Relaxed structures from a DFT study of (3-aminopropyl)triethoxysilane adsorbed on amorphous Al2O3 with 7.2 OH per nm²

They can include metastable forms and reference structures, such as a clean host or a free molecule. Learned potentials proposed many of the starting structures, and made any amorphous part.

A slab (Al72C9H51NO125Si), relaxed in r2SCAN+rVV10 with the first 104 atoms held:
259
Lattice="14.9465 0 0 -0.4733 14.8365 0 0 0 36" pbc="T T F"
H 10.179 3.767 5
H 2.469 11.185 5
H 1.038 0.044 5.199
H 8.275 7.462 5.199
H 3.041 3.541 5.731
H 10.277 10.959 5.731
O 0.355 0.411 5.761
O 10.582 3.503 5.829
O 7.592 7.829 5.761
O 2.872 10.921 5.829
H 12.92 3.476 6.071
H 5.21 10.895 6.071
O 3.419 3.941 6.52
O 10.655 11.36 6.52
H 5.532 0.909 6.611
H 12.769 8.327 6.611
O 12.959 4.206 6.703
H 6.51 6.627 6.696
O 5.249 11.624 6.703
H 13.746 14.045 6.696
O 0.907 3.279 6.923
O 9.609 5.759 6.856
O 8.144 10.697 6.923
O 1.899 13.177 6.856
O 2.869 1.349 7.008
O 5.553 1.782 7.013
O 10.105 8.767 7.008
O 12.79 9.2 7.013
O 9.796 0.95 7.106
Al 0.861 1.464 7.097
Al 9.611 2.621 7.104
O 7.967 3.343 7.13
Al 11.228 4.802 7.081
O 2.086 8.368 7.106
Al 8.097 8.883 7.097
Al 1.901 10.039 7.104
O 0.257 10.761 7.13
Al 3.518 12.22 7.081
O 6.423 5.827 7.281
O 13.659 13.245 7.281
Al 8.091 5.105 7.485
Al 0.382 12.523 7.485
Al 4.02 2.601 7.626
O 11.853 6.381 7.639
Al 11.257 10.019 7.626
O 4.143 13.8 7.639
O 14.057 1.818 7.656
O 6.348 9.236 7.656
Al 2.06 4.405 7.78
Al 10.14 7.227 7.85
Al 9.296 11.824 7.78
Al 2.43 14.646 7.85
Al 14.329 3.701 7.858
Al 6.62 11.12 7.858
O 3.364 5.818 8.201
O 10.601 13.236 8.201
Al 6.812 2.434 8.336
O 10.482 3.667 8.326
Al 14.049 9.853 8.336
O 2.772 11.086 8.326
Al 10.332 0.011 8.432
O 1.192 0.202 8.424
Al 2.622 7.429 8.432
O 8.428 7.62 8.424
O 5.396 3.583 8.509
O 0.506 5.039 8.528
Al 5.085 5.312 8.5
O 12.633 11.001 8.509
O 7.743 12.458 8.528
Al 12.322 12.73 8.5
O 2.82 3.28 8.972
O 10.057 10.698 8.972
Al 12.64 7.015 9.114
Al 4.93 14.433 9.114
O 6.635 0.832 9.174
Al 13.199 1.683 9.16
O 8.344 5.219 9.245
O 13.872 8.251 9.174
Al 5.489 9.102 9.16
O 0.634 12.637 9.245
O 11.574 0.961 9.329
O 3.864 8.38 9.329
O 13.266 3.426 9.36
O 5.556 10.844 9.36
O 3.74 0.205 9.503
O 10.977 7.623 9.503
O 8.234 2.634 9.619
O 0.524 10.053 9.619
Al 7.493 6.851 9.739
O 1.411 7.275 9.674
Al -0.216 14.27 9.739
O 8.648 14.694 9.674
Al 9.451 3.925 9.782
Al 1.741 11.344 9.782
O 5.783 6.028 9.955
O 13.02 13.446 9.955
O 13.334 5.786 10.122
O 5.624 13.205 10.122
Al 0.323 5.853 10.183
Al 7.559 13.271 10.183
O 14.385 0.993 10.252
O 6.675 8.411 10.252
Al 7.978 1.094 10.604
Al 0.268 8.512 10.604
Al 2.666 3.543 10.646
Al 9.884 10.977 10.643
Al 12.51 4.328 10.696
Al 4.814 11.747 10.72
O 3.005 11.895 10.947
O 10.704 4.463 10.954
Al 2.93 0.398 11.083
Al 11.045 0.918 11.08
Al 10.175 7.834 11.086
Al 3.342 8.338 11.082
O 1.129 4.373 11.192
O 8.616 6.936 11.227
O 8.351 11.802 11.203
O 0.899 14.351 11.212
O 4.003 4.333 11.516
O 11.235 11.761 11.495
O 9.547 1.704 11.567
O 2.821 2.085 11.574
O 0.135 6.922 11.614
O 1.843 9.124 11.56
O 10.055 9.522 11.578
O 7.391 14.336 11.619
O 6.616 1.689 11.749
O 12.357 2.043 11.661
Al 5.182 5.751 11.686
O 4.661 9.449 11.664
Al 12.42 13.171 11.686
O 13.881 9.121 11.776
Al 13.952 1.242 11.896
Al 6.255 8.655 11.899
O 3.715 6.911 12.059
O 10.956 14.339 12.062
O 11.376 7.209 12.183
O 3.635 14.564 12.192
O 6.636 4.763 12.333
O 13.888 12.197 12.324
O 12.7 4.525 12.505
O 6.228 7.063 12.534
O 5.023 11.939 12.528
O 13.46 14.49 12.533
Al 7.812 6.281 12.726
Al 0.106 13.717 12.714
Al 5.406 0.763 12.762
Al 6.635 3.095 12.821
Al 10.833 4.849 12.808
Al 12.659 8.22 12.781
Al 13.893 10.54 12.834
Al 3.198 12.352 12.809
Al 0.683 3.841 12.869
Al 7.887 11.29 12.89
O 14.478 2.516 12.959
O 6.81 9.902 12.971
Al 10.902 10.855 13.035
Al 3.672 3.438 13.064
Al 9.476 2.047 13.309
O 9.11 5.159 13.349
Al 0.331 6.892 13.315
Al 1.78 9.504 13.298
Al 7.555 14.283 13.322
Al 4.835 10.23 13.428
O 1.426 12.623 13.361
O 5.054 2.439 13.493
Al 12.558 2.792 13.456
O 10.795 3.166 13.54
O 12.302 9.887 13.499
O 3.083 10.63 13.52
H 8.688 4.252 13.663
H 1.023 11.708 13.655
O 8.068 2.921 13.793
O 2.052 3.122 13.788
O 0.109 5.211 13.795
O 0.375 10.372 13.803
O 9.285 10.568 13.777
O 1.296 0.056 13.938
O 9.492 0.326 13.875
O 3.925 5.094 13.935
Al 3.471 6.988 13.924
O 13.62 7.223 13.917
O 1.763 7.776 13.86
O 11.205 12.507 13.904
O 7.355 12.629 13.886
Al 10.735 14.396 13.929
O 5.915 14.663 13.893
O 8.539 7.436 13.985
Al 13.174 5.436 14.074
O 12.308 1.1 14.173
O 4.562 8.508 14.158
O 11.406 5.748 14.32
Al 5.491 12.895 14.416
O 3.683 13.173 14.381
Al 8.764 9.077 14.615
Al 1.555 1.64 14.668
O 13.116 3.797 14.941
H 3.939 5.022 14.905
Al 9.921 6.558 14.853
H 11.269 12.44 14.872
Al 2.145 13.943 14.852
H 12.703 0.951 15.041
O 5.399 11.085 14.951
H 4.712 8.492 15.112
H 13.924 3.413 15.34
H 6.302 4.998 15.253
O 10.327 8.353 15.251
H 6.209 10.683 15.331
O 3.047 0.871 15.351
H 6.981 1.101 15.675
O 3.441 6.747 15.705
O 10.838 14.085 15.691
O 0.365 2.201 15.81
H 10.991 8.7 15.846
O 7.64 9.614 15.83
H 3.691 1.132 16.033
C 6.344 5.464 16.242
H 7.063 6.281 16.197
H 2.694 7.127 16.167
H 8.18 14.259 16.169
O 1.539 13.318 16.348
H 10.375 14.66 16.299
O 9.424 5.883 16.361
H 1.357 12.383 16.434
N 5.469 13.392 16.38
H 4.941 14.265 16.433
H 5.355 5.857 16.483
H 7.395 8.994 16.518
H 0.156 1.63 16.552
H 8.242 1.859 16.58
C 7.431 1.129 16.673
H 9.949 5.142 16.662
H 4.814 12.684 16.707
H 7.761 4.038 16.984
C 7.566 14.595 17.01
C 6.792 4.457 17.267
O 5.804 3.417 17.369
H 7.089 12.533 17.395
C 6.575 13.496 17.363
O 4.727 1.051 17.494
Si 6.141 1.877 17.764
H 2.369 2.327 17.843
H 8.242 14.692 17.864
H 2.654 14.792 18.123
H 6.905 4.929 18.249
H 6.148 13.686 18.354
C 3.727 0.786 18.504
C 2.869 2.005 18.758
H 3.465 2.841 19.128
O 6.579 1.724 19.33
H 4.236 0.462 19.417
H 2.104 1.77 19.501
H 5.715 3.495 19.985
C 6.235 2.619 20.389
H 8.162 3.575 20.46
H 5.544 2.101 21.062
C 7.485 3.038 21.127
H 8.008 2.165 21.518
H 7.232 3.694 21.962

A slab (Al72C9H51NO125Si), relaxed in r2SCAN+rVV10 with the first 104 atoms held:
259
Lattice="14.9465 0 0 -0.4733 14.8365 0 0 0 36" pbc="T T F"
H 10.179 3.767 5
H 2.469 11.185 5
H 1.038 0.044 5.199
H 8.275 7.462 5.199
H 3.041 3.541 5.731
H 10.277 10.959 5.731
O 0.355 0.411 5.761
O 10.582 3.503 5.829
O 7.592 7.829 5.761
O 2.872 10.921 5.829
H 12.92 3.476 6.071
H 5.21 10.895 6.071
O 3.419 3.941 6.52
O 10.655 11.36 6.52
H 5.532 0.909 6.611
H 12.769 8.327 6.611
O 12.959 4.206 6.703
H 6.51 6.627 6.696
O 5.249 11.624 6.703
H 13.746 14.045 6.696
O 0.907 3.279 6.923
O 9.609 5.759 6.856
O 8.144 10.697 6.923
O 1.899 13.177 6.856
O 2.869 1.349 7.008
O 5.553 1.782 7.013
O 10.105 8.767 7.008
O 12.79 9.2 7.013
O 9.796 0.95 7.106
Al 0.861 1.464 7.097
Al 9.611 2.621 7.104
O 7.967 3.343 7.13
Al 11.228 4.802 7.081
O 2.086 8.368 7.106
Al 8.097 8.883 7.097
Al 1.901 10.039 7.104
O 0.257 10.761 7.13
Al 3.518 12.22 7.081
O 6.423 5.827 7.281
O 13.659 13.245 7.281
Al 8.091 5.105 7.485
Al 0.382 12.523 7.485
Al 4.02 2.601 7.626
O 11.853 6.381 7.639
Al 11.257 10.019 7.626
O 4.143 13.8 7.639
O 14.057 1.818 7.656
O 6.348 9.236 7.656
Al 2.06 4.405 7.78
Al 10.14 7.227 7.85
Al 9.296 11.824 7.78
Al 2.43 14.646 7.85
Al 14.329 3.701 7.858
Al 6.62 11.12 7.858
O 3.364 5.818 8.201
O 10.601 13.236 8.201
Al 6.812 2.434 8.336
O 10.482 3.667 8.326
Al 14.049 9.853 8.336
O 2.772 11.086 8.326
Al 10.332 0.011 8.432
O 1.192 0.202 8.424
Al 2.622 7.429 8.432
O 8.428 7.62 8.424
O 5.396 3.583 8.509
O 0.506 5.039 8.528
Al 5.085 5.312 8.5
O 12.633 11.001 8.509
O 7.743 12.458 8.528
Al 12.322 12.73 8.5
O 2.82 3.28 8.972
O 10.057 10.698 8.972
Al 12.64 7.015 9.114
Al 4.93 14.433 9.114
O 6.635 0.832 9.174
Al 13.199 1.683 9.16
O 8.344 5.219 9.245
O 13.872 8.251 9.174
Al 5.489 9.102 9.16
O 0.634 12.637 9.245
O 11.574 0.961 9.329
O 3.864 8.38 9.329
O 13.266 3.426 9.36
O 5.556 10.844 9.36
O 3.74 0.205 9.503
O 10.977 7.623 9.503
O 8.234 2.634 9.619
O 0.524 10.053 9.619
Al 7.493 6.851 9.739
O 1.411 7.275 9.674
Al -0.216 14.27 9.739
O 8.648 14.694 9.674
Al 9.451 3.925 9.782
Al 1.741 11.344 9.782
O 5.783 6.028 9.955
O 13.02 13.446 9.955
O 13.334 5.786 10.122
O 5.624 13.205 10.122
Al 0.323 5.853 10.183
Al 7.559 13.271 10.183
O 14.385 0.993 10.252
O 6.675 8.411 10.252
Al 7.978 1.094 10.604
Al 0.268 8.512 10.604
Al 9.909 10.974 10.645
Al 2.627 3.5 10.658
Al 12.518 4.33 10.698
Al 4.797 11.752 10.697
O 10.713 4.465 10.954
O 2.992 11.879 10.963
Al 2.886 0.39 11.064
Al 11.069 0.93 11.094
Al 10.186 7.834 11.086
Al 3.33 8.336 11.08
O 1.124 4.424 11.174
O 8.631 6.945 11.2
O 8.367 11.794 11.188
O 0.893 14.27 11.206
O 2.492 2.013 11.478
O 3.98 4.287 11.523
O 11.239 11.772 11.518
O 9.564 1.714 11.57
O 0.131 6.936 11.617
O 1.837 9.131 11.566
O 10.074 9.52 11.58
O 7.383 14.343 11.615
O 12.396 2.041 11.689
Al 5.167 5.749 11.737
O 4.651 9.449 11.682
Al 12.427 13.188 11.692
O 6.644 1.697 11.762
O 13.86 9.122 11.769
Al 14.013 1.257 11.902
Al 6.251 8.66 11.895
O 3.7 6.924 12.063
O 10.96 14.347 12.082
O 11.37 7.173 12.195
O 3.647 14.687 12.179
O 6.711 4.782 12.253
O 13.865 12.194 12.352
O 12.716 4.539 12.511
O 6.24 7.075 12.537
O 4.986 11.944 12.507
O 13.473 14.503 12.54
Al 7.832 6.304 12.683
Al 0.106 13.705 12.722
Al 5.403 0.833 12.788
Al 6.687 3.133 12.766
Al 0.73 3.868 12.838
Al 10.867 4.894 12.803
Al 12.659 8.202 12.784
Al 13.879 10.53 12.839
Al 3.113 12.254 12.821
Al 7.919 11.27 12.863
O 14.552 2.519 12.972
O 6.785 9.929 12.965
Al 10.914 10.869 13.06
Al 3.801 3.67 13.197
Al 9.499 2.074 13.313
O 9.136 5.195 13.348
Al 0.35 6.887 13.318
Al 1.771 9.468 13.311
Al 7.563 14.317 13.318
O 1.393 12.583 13.38
O 5.103 2.526 13.491
Al 12.571 2.79 13.461
O 10.812 3.197 13.536
O 12.293 9.869 13.514
Al 4.853 10.206 13.461
H 8.723 4.282 13.645
O 3.089 10.582 13.551
H 0.97 11.671 13.691
O 8.086 2.96 13.792
O 2.164 3.249 13.763
O 0.128 5.21 13.791
O 4.384 5.261 13.838
O 0.366 10.345 13.803
O 9.292 10.556 13.786
O 7.337 12.636 13.785
O 1.351 0.079 13.895
O 9.478 0.357 13.875
O 13.631 7.218 13.92
O 8.558 7.474 13.918
O 1.795 7.756 13.874
O 11.184 12.516 13.947
Al 10.72 14.41 13.949
O 5.902 14.658 13.907
Al 3.548 6.982 13.963
Al 13.191 5.434 14.092
Al 5.452 12.866 14.075
O 12.296 1.102 14.205
O 4.62 8.517 14.213
O 3.682 13.175 14.319
O 11.407 5.746 14.371
Al 1.612 1.703 14.553
H 5.133 5.153 14.62
Al 8.774 9.067 14.64
Al 9.865 6.515 14.849
Al 2.181 13.987 14.831
O 13.161 3.785 14.93
O 5.406 11.22 14.937
H 11.184 12.458 14.918
H 12.492 1.045 15.149
O 3.123 0.934 15.242
H 4.83 8.475 15.154
H 13.987 3.406 15.302
H 6.925 4.263 15.345
O 10.276 8.293 15.345
H 6.214 10.844 15.341
N 6.241 4.969 15.618
H 6.565 2.161 15.654
O 0.47 2.266 15.742
H 6.799 5.819 15.701
O 3.463 6.682 15.712
O 10.703 14.136 15.721
O 7.604 9.619 15.803
H 3.71 1.244 15.932
H 10.957 8.619 15.932
H 2.792 7.173 16.186
H 10.027 14.591 16.228
H 4.345 3.164 16.261
H 11.002 3.649 16.268
O 9.085 5.908 16.259
H 7.964 13.156 16.279
O 1.529 13.406 16.311
H 0.265 1.669 16.463
H 9.002 4.982 16.501
H 7.472 9.101 16.598
H 1.649 12.494 16.57
H 6.313 13.725 16.626
H 5.714 1.12 16.747
C 6.2 2.103 16.683
H 10.946 1.955 16.789
C 5.17 3.207 16.984
C 5.721 4.623 16.961
C 11.057 2.986 17.131
C 7.219 13.293 17.064
H 4.922 5.332 17.18
O 8.684 3.24 17.523
H 6.966 12.311 17.467
O 8.576 0.645 17.63
H 12.047 3.102 17.576
H 6.514 4.731 17.71
Si 7.659 1.997 17.82
H 4.733 3.036 17.971
C 9.985 3.32 18.137
C 7.748 14.198 18.154
H 10.097 4.346 18.499
H 8.654 13.77 18.592
H 10.038 2.647 18.999
H 7.009 14.311 18.956
O 7.018 2.012 19.323
H 8.687 1.414 20.41
C 7.716 1.902 20.56
H 8.484 3.919 20.561
H 7.123 1.25 21.207
C 7.89 3.263 21.198
H 6.917 3.73 21.357
H 8.392 3.171 22.163

The free adsorbate (C9H23NO3Si), relaxed in r2SCAN+rVV10:
37
C9H23NO3Si
N -0.26 -2.752 -2.155
C 0.499 -2.927 -0.915
C 1.711 -2.003 -0.878
C 1.37 -0.514 -1.054
Si 0.11 0.174 0.123
O -1.342 -0.316 -0.453
C -2.539 -0.426 0.318
C -3.185 0.923 0.553
O 0.205 -0.378 1.656
C 0.969 0.205 2.708
C 2.444 -0.108 2.57
O 0.254 1.802 0.247
C 0.492 2.696 -0.835
C -0.779 3.019 -1.592
H -0.839 -1.923 -2.068
H -0.899 -3.528 -2.278
H -0.109 -2.76 -0.012
H 0.85 -3.961 -0.874
H 2.224 -2.148 0.077
H 2.403 -2.306 -1.669
H 1.005 -0.348 -2.075
H 2.288 0.078 -0.971
H -3.21 -1.08 -0.245
H -2.312 -0.915 1.271
H -3.412 1.411 -0.395
H -2.523 1.575 1.125
H -4.116 0.801 1.111
H 0.578 -0.208 3.64
H 0.807 1.287 2.721
H 2.848 0.323 1.651
H 2.608 -1.186 2.547
H 3.001 0.309 3.411
H 0.92 3.604 -0.402
H 1.243 2.273 -1.514
H -1.204 2.12 -2.041
H -0.573 3.738 -2.387
H -1.523 3.449 -0.92
